Relaxed structures from a DFT study of SiH3 adsorbed on Mo(110) precovered with 10.7 F per nm²

They can include metastable forms and reference structures, such as a clean host or a free molecule. Learned potentials proposed many of the starting structures, and made any amorphous part.

A slab (F12H3Mo64Si), relaxed in rev-vdW-DF2 with the first 32 atoms held:
80
Lattice="10.9074 0 0 -3.6358 10.2836 0 0 0 22.5" pbc="T T F"
Mo 0 0 6
Mo 2.727 0 6
Mo 5.454 0 6
Mo 8.181 0 6
Mo -0.909 2.571 6
Mo 1.818 2.571 6
Mo 4.545 2.571 6
Mo 7.272 2.571 6
Mo -1.818 5.142 6
Mo 0.909 5.142 6
Mo 3.636 5.142 6
Mo 6.363 5.142 6
Mo -2.727 7.713 6
Mo 0 7.713 6
Mo 2.727 7.713 6
Mo 5.454 7.713 6
Mo 0.909 1.285 8.226
Mo 3.636 1.285 8.226
Mo 6.363 1.285 8.226
Mo 9.089 1.285 8.226
Mo 0 3.856 8.226
Mo 2.727 3.856 8.226
Mo 5.454 3.856 8.226
Mo 8.181 3.856 8.226
Mo -0.909 6.427 8.226
Mo 1.818 6.427 8.226
Mo 4.545 6.427 8.226
Mo 7.272 6.427 8.226
Mo -1.818 8.998 8.226
Mo 0.909 8.998 8.226
Mo 3.636 8.998 8.226
Mo 6.363 8.998 8.226
Mo 8.171 0.006 10.435
Mo 1.811 2.559 10.444
Mo 7.245 2.576 10.404
Mo -1.803 5.137 10.394
Mo 0.919 5.132 10.429
Mo 6.356 5.135 10.434
Mo 0.012 7.71 10.391
Mo 5.442 7.704 10.433
Mo -0.923 10.261 10.442
Mo -0.883 2.558 10.472
Mo 3.649 5.132 10.543
Mo 2.741 7.709 10.549
Mo 8.176 7.707 10.466
Mo -3.615 10.26 10.505
Mo 4.555 2.562 10.551
Mo 1.833 10.277 10.551
Mo 9.005 1.345 12.517
Mo 3.535 1.33 12.646
Mo 2.677 3.898 12.645
Mo 8.214 3.926 12.579
Mo -0.83 6.393 12.566
Mo 7.287 6.488 12.557
Mo 6.303 9.03 12.604
Mo 0.024 3.776 12.656
Mo 1.74 6.405 12.678
Mo -1.665 8.931 12.705
Mo 0.785 8.983 12.664
Mo 1.025 1.254 12.762
Mo 6.571 1.334 12.783
Mo 5.641 3.887 12.763
Mo 4.711 6.432 12.753
Mo 3.817 8.983 12.772
F 10.093 0.385 14.033
F 4.518 0.218 14.109
F 7.447 8.041 14.085
F 3.449 2.742 14.193
F 2.496 5.286 14.243
F 1.782 7.942 14.153
F 5.983 2.527 14.344
F 0.662 2.599 14.319
F 5.183 5.129 14.348
H -1.209 6.688 14.337
F -1.918 10.216 14.318
F 3.438 10.271 14.342
H 7.939 4.231 14.381
F 4.339 7.677 14.357
Si -1.454 4.968 14.499
H -1.408 4.974 15.986

A slab (F12H3Mo64Si), relaxed in rev-vdW-DF2 with the first 32 atoms held:
80
Lattice="10.9074 0 0 -3.6358 10.2836 0 0 0 22.5" pbc="T T F"
Mo 0 0 6
Mo 2.727 0 6
Mo 5.454 0 6
Mo 8.181 0 6
Mo -0.909 2.571 6
Mo 1.818 2.571 6
Mo 4.545 2.571 6
Mo 7.272 2.571 6
Mo -1.818 5.142 6
Mo 0.909 5.142 6
Mo 3.636 5.142 6
Mo 6.363 5.142 6
Mo -2.727 7.713 6
Mo 0 7.713 6
Mo 2.727 7.713 6
Mo 5.454 7.713 6
Mo 0.909 1.285 8.226
Mo 3.636 1.285 8.226
Mo 6.363 1.285 8.226
Mo 9.089 1.285 8.226
Mo 0 3.856 8.226
Mo 2.727 3.856 8.226
Mo 5.454 3.856 8.226
Mo 8.181 3.856 8.226
Mo -0.909 6.427 8.226
Mo 1.818 6.427 8.226
Mo 4.545 6.427 8.226
Mo 7.272 6.427 8.226
Mo -1.818 8.998 8.226
Mo 0.909 8.998 8.226
Mo 3.636 8.998 8.226
Mo 6.363 8.998 8.226
Mo 8.171 0.003 10.441
Mo 1.812 2.558 10.436
Mo 7.244 2.576 10.406
Mo -1.799 5.139 10.395
Mo 0.918 5.134 10.426
Mo 6.357 5.136 10.442
Mo 0.007 7.711 10.386
Mo 5.438 7.698 10.445
Mo -0.925 10.261 10.443
Mo -0.88 2.557 10.475
Mo 4.559 2.558 10.547
Mo 3.656 5.127 10.537
Mo 2.743 7.706 10.543
Mo 8.176 7.707 10.469
Mo -3.618 10.258 10.51
Mo 1.833 10.277 10.549
Mo 9.008 1.343 12.517
Mo 3.539 1.341 12.646
Mo 2.682 3.886 12.632
Mo 8.232 3.921 12.576
Mo -0.827 6.399 12.571
Mo 1.759 6.428 12.637
Mo 7.29 6.48 12.558
Mo 6.298 9.013 12.606
Mo 0.049 3.791 12.669
Mo -1.662 8.935 12.703
Mo 0.787 8.991 12.654
Mo 1.034 1.277 12.77
Mo 6.571 1.329 12.785
Mo 5.667 3.884 12.777
Mo 4.703 6.426 12.793
Mo 3.809 8.979 12.784
F 10.106 0.379 14.02
F 4.534 0.229 14.101
F 2.794 5.413 14.127
F 1.835 7.968 14.125
F 7.452 8.036 14.084
F 3.458 2.763 14.198
F 0.652 2.594 14.338
H -1.198 6.689 14.345
F -1.919 10.217 14.316
F 3.458 10.281 14.348
F 5.992 2.522 14.351
H 7.965 4.203 14.38
F 5.35 5.163 14.371
F 4.403 7.713 14.382
Si -1.447 4.973 14.502
H -1.408 4.975 15.99

A slab (F12H3Mo64Si), relaxed in rev-vdW-DF2 with the first 32 atoms held:
80
Lattice="10.9074 0 0 -3.6358 10.2836 0 0 0 22.5" pbc="T T F"
Mo 0 0 6
Mo 2.727 0 6
Mo 5.454 0 6
Mo 8.181 0 6
Mo -0.909 2.571 6
Mo 1.818 2.571 6
Mo 4.545 2.571 6
Mo 7.272 2.571 6
Mo -1.818 5.142 6
Mo 0.909 5.142 6
Mo 3.636 5.142 6
Mo 6.363 5.142 6
Mo -2.727 7.713 6
Mo 0 7.713 6
Mo 2.727 7.713 6
Mo 5.454 7.713 6
Mo 0.909 1.285 8.226
Mo 3.636 1.285 8.226
Mo 6.363 1.285 8.226
Mo 9.089 1.285 8.226
Mo 0 3.856 8.226
Mo 2.727 3.856 8.226
Mo 5.454 3.856 8.226
Mo 8.181 3.856 8.226
Mo -0.909 6.427 8.226
Mo 1.818 6.427 8.226
Mo 4.545 6.427 8.226
Mo 7.272 6.427 8.226
Mo -1.818 8.998 8.226
Mo 0.909 8.998 8.226
Mo 3.636 8.998 8.226
Mo 6.363 8.998 8.226
Mo 2.702 0.002 10.438
Mo 8.178 0.017 10.445
Mo 4.572 2.575 10.389
Mo -1.817 5.141 10.442
Mo 8.184 7.67 10.423
Mo 0.004 0.001 10.499
Mo -0.885 2.554 10.521
Mo 1.84 2.566 10.463
Mo 7.295 2.561 10.497
Mo 0.926 5.137 10.474
Mo 3.629 5.144 10.47
Mo 6.356 5.13 10.483
Mo 0.024 7.7 10.455
Mo 2.747 7.706 10.497
Mo 5.456 7.71 10.465
Mo 1.846 10.26 10.471
Mo 6.361 8.989 12.509
Mo 3.778 1.3 12.615
Mo 2.843 3.687 12.648
Mo 0.028 3.819 12.589
Mo 5.411 3.826 12.602
Mo 8.302 3.91 12.637
Mo -1.741 8.917 12.62
Mo 0.863 9.002 12.603
Mo 6.403 1.261 12.665
Mo -0.852 6.337 12.679
Mo 1.762 6.318 12.668
Mo 7.345 6.413 12.651
Mo 4.623 6.473 12.681
Mo 3.749 9.028 12.721
Mo 9.159 1.183 12.755
Mo 1.056 1.176 12.858
H -0.634 8.015 13.767
H 4.964 1.077 13.974
F 6.758 3.027 14.027
F 9.451 2.954 14.101
F 1.27 3.114 14.144
F 3.097 5.453 14.053
F 5.824 5.463 14.083
F 7.479 8.108 14.075
F 2.132 8.246 14.074
F 7.539 0.416 14.237
F 8.551 5.593 14.179
F 10.483 0.655 14.304
F 0.454 6.018 14.316
F 4.622 7.884 14.27
Si 2.762 0.099 14.461
H -0.644 10.114 15.913

A slab (F12H3Mo64Si), relaxed in rev-vdW-DF2 with the first 32 atoms held:
80
Lattice="10.9074 0 0 -3.6358 10.2836 0 0 0 22.5" pbc="T T F"
Mo 0 0 6
Mo 2.727 0 6
Mo 5.454 0 6
Mo 8.181 0 6
Mo -0.909 2.571 6
Mo 1.818 2.571 6
Mo 4.545 2.571 6
Mo 7.272 2.571 6
Mo -1.818 5.142 6
Mo 0.909 5.142 6
Mo 3.636 5.142 6
Mo 6.363 5.142 6
Mo -2.727 7.713 6
Mo 0 7.713 6
Mo 2.727 7.713 6
Mo 5.454 7.713 6
Mo 0.909 1.285 8.226
Mo 3.636 1.285 8.226
Mo 6.363 1.285 8.226
Mo 9.089 1.285 8.226
Mo 0 3.856 8.226
Mo 2.727 3.856 8.226
Mo 5.454 3.856 8.226
Mo 8.181 3.856 8.226
Mo -0.909 6.427 8.226
Mo 1.818 6.427 8.226
Mo 4.545 6.427 8.226
Mo 7.272 6.427 8.226
Mo -1.818 8.998 8.226
Mo 0.909 8.998 8.226
Mo 3.636 8.998 8.226
Mo 6.363 8.998 8.226
Mo -0.892 2.539 10.441
Mo 1.83 2.558 10.434
Mo 7.249 2.557 10.424
Mo 0.923 5.145 10.421
Mo 9.096 5.118 10.417
Mo 0.012 7.741 10.431
Mo 2.729 0.004 10.477
Mo 5.449 0 10.505
Mo 4.552 2.57 10.493
Mo 3.656 5.124 10.478
Mo 6.377 5.133 10.461
Mo -2.721 7.7 10.466
Mo 2.732 7.708 10.486
Mo 5.472 7.7 10.511
Mo -3.624 10.265 10.484
Mo 4.552 10.283 10.487
Mo -0.842 6.345 12.532
Mo 6.499 1.333 12.632
Mo 9.161 1.281 12.635
Mo 0.138 3.768 12.613
Mo 8.271 3.779 12.61
Mo 2.754 3.921 12.619
Mo 1.834 6.432 12.603
Mo 6.436 8.943 12.641
Mo 0.951 1.27 12.713
Mo 3.556 1.267 12.661
Mo 5.62 3.938 12.686
Mo 7.348 6.307 12.683
Mo 4.615 6.396 12.686
Mo -1.775 8.924 12.655
Mo 0.824 8.893 12.707
Mo 3.674 8.944 12.654
F 4.986 0.483 13.996
F 4.057 3.051 14.02
F 7.669 0.373 14.095
F 2.974 5.524 14.142
F 7.654 8.045 14.114
F 2.155 8.132 14.144
F 4.92 8.11 14.129
F 10.377 0.559 14.191
F 6.729 2.949 14.177
F 5.8 5.559 14.232
F 2.225 1.187 14.338
F -0.52 8.918 14.331
H -0.755 6.334 14.41
H 0.241 3.902 14.457
Si -1.265 4.764 14.476
H -1.521 4.689 15.944

A slab (F12H3Mo64Si), relaxed in rev-vdW-DF2 with the first 32 atoms held:
80
Lattice="10.9074 0 0 -3.6358 10.2836 0 0 0 22.5" pbc="T T F"
Mo 0 0 6
Mo 2.727 0 6
Mo 5.454 0 6
Mo 8.181 0 6
Mo -0.909 2.571 6
Mo 1.818 2.571 6
Mo 4.545 2.571 6
Mo 7.272 2.571 6
Mo -1.818 5.142 6
Mo 0.909 5.142 6
Mo 3.636 5.142 6
Mo 6.363 5.142 6
Mo -2.727 7.713 6
Mo 0 7.713 6
Mo 2.727 7.713 6
Mo 5.454 7.713 6
Mo 0.909 1.285 8.226
Mo 3.636 1.285 8.226
Mo 6.363 1.285 8.226
Mo 9.089 1.285 8.226
Mo 0 3.856 8.226
Mo 2.727 3.856 8.226
Mo 5.454 3.856 8.226
Mo 8.181 3.856 8.226
Mo -0.909 6.427 8.226
Mo 1.818 6.427 8.226
Mo 4.545 6.427 8.226
Mo 7.272 6.427 8.226
Mo -1.818 8.998 8.226
Mo 0.909 8.998 8.226
Mo 3.636 8.998 8.226
Mo 6.363 8.998 8.226
Mo 2.724 0.026 10.405
Mo 4.574 2.587 10.447
Mo 6.369 5.133 10.432
Mo 0.024 7.693 10.435
Mo 8.172 7.678 10.44
Mo -0.887 2.555 10.493
Mo 1.827 2.564 10.468
Mo 7.274 2.572 10.459
Mo 0.908 5.133 10.456
Mo 3.622 5.139 10.481
Mo 9.083 5.145 10.478
Mo 2.745 7.696 10.516
Mo 5.443 7.696 10.467
Mo -3.625 10.272 10.479
Mo 1.856 10.261 10.487
Mo 4.563 10.275 10.459
Mo -1.69 8.924 12.534
Mo 3.753 1.263 12.645
Mo 9.17 1.269 12.606
Mo 0.027 3.8 12.598
Mo 8.162 3.831 12.634
Mo 5.457 3.863 12.612
Mo 0.858 9.021 12.598
Mo 6.41 9.026 12.645
Mo 6.506 1.222 12.677
Mo 2.68 3.756 12.663
Mo 1.69 6.332 12.684
Mo 4.701 6.338 12.665
Mo -0.868 6.396 12.666
Mo 7.254 6.481 12.651
Mo 1.102 1.218 12.845
Mo 3.79 9.051 12.752
H 5.006 0.459 13.721
F 3.039 5.463 14.047
F 2.064 8.123 14.011
F 10.323 0.401 14.142
F 4.009 2.999 14.111
F 6.682 3.043 14.122
F 9.42 2.953 14.067
F 8.465 5.523 14.091
F 1.183 3.034 14.218
F 4.48 7.684 14.239
F 7.024 7.836 14.263
F 7.219 0.13 14.372
F 0.327 6.172 14.358
H -1.506 8.628 14.365
Si -1.02 10.232 14.504
H -0.709 10.214 15.963

A slab (F12Mo64), relaxed in rev-vdW-DF2 with the first 32 atoms held:
76
Lattice="10.9074 0 0 -3.6358 10.2836 0 0 0 22.5" pbc="T T F"
Mo 0 0 6
Mo 2.727 0 6
Mo 5.454 0 6
Mo 8.181 0 6
Mo -0.909 2.571 6
Mo 1.818 2.571 6
Mo 4.545 2.571 6
Mo 7.272 2.571 6
Mo -1.818 5.142 6
Mo 0.909 5.142 6
Mo 3.636 5.142 6
Mo 6.363 5.142 6
Mo -2.727 7.713 6
Mo 0 7.713 6
Mo 2.727 7.713 6
Mo 5.454 7.713 6
Mo 0.909 1.285 8.226
Mo 3.636 1.285 8.226
Mo 6.363 1.285 8.226
Mo 9.089 1.285 8.226
Mo 0 3.856 8.226
Mo 2.727 3.856 8.226
Mo 5.454 3.856 8.226
Mo 8.181 3.856 8.226
Mo -0.909 6.427 8.226
Mo 1.818 6.427 8.226
Mo 4.545 6.427 8.226
Mo 7.272 6.427 8.226
Mo -1.818 8.998 8.226
Mo 0.909 8.998 8.226
Mo 3.636 8.998 8.226
Mo 6.363 8.998 8.226
Mo 8.168 0.012 10.427
Mo 1.819 2.557 10.437
Mo 7.252 2.587 10.413
Mo -1.815 5.133 10.422
Mo 0.91 5.123 10.421
Mo 6.347 5.142 10.44
Mo -0.002 7.694 10.413
Mo 5.438 7.707 10.435
Mo -0.916 10.258 10.445
Mo -0.87 2.554 10.458
Mo 4.564 2.557 10.543
Mo 8.166 7.711 10.464
Mo -3.609 10.265 10.505
Mo 1.842 10.268 10.54
Mo 3.645 5.13 10.563
Mo 2.741 7.708 10.56
Mo 9.02 1.36 12.508
Mo 8.211 3.926 12.519
Mo -0.835 6.347 12.533
Mo 3.581 1.309 12.614
Mo -0.025 3.814 12.604
Mo 2.675 3.872 12.606
Mo 7.329 6.459 12.57
Mo 6.296 9.037 12.601
Mo 1.04 1.285 12.746
Mo 1.681 6.384 12.705
Mo -1.659 8.912 12.71
Mo 0.783 8.972 12.688
Mo 6.597 1.346 12.8
Mo 5.643 3.92 12.808
Mo 4.715 6.456 12.753
Mo 3.829 8.999 12.767
F 10.155 0.424 14.008
F 4.557 0.24 14.108
F 3.748 2.84 14.075
F 7.48 8.063 14.064
F 2.505 5.249 14.214
F 1.695 7.891 14.195
F 0.67 2.731 14.271
F -1.868 10.265 14.293
F 3.451 10.271 14.347
F 6.277 2.644 14.376
F 5.178 5.18 14.368
F 4.264 7.674 14.352
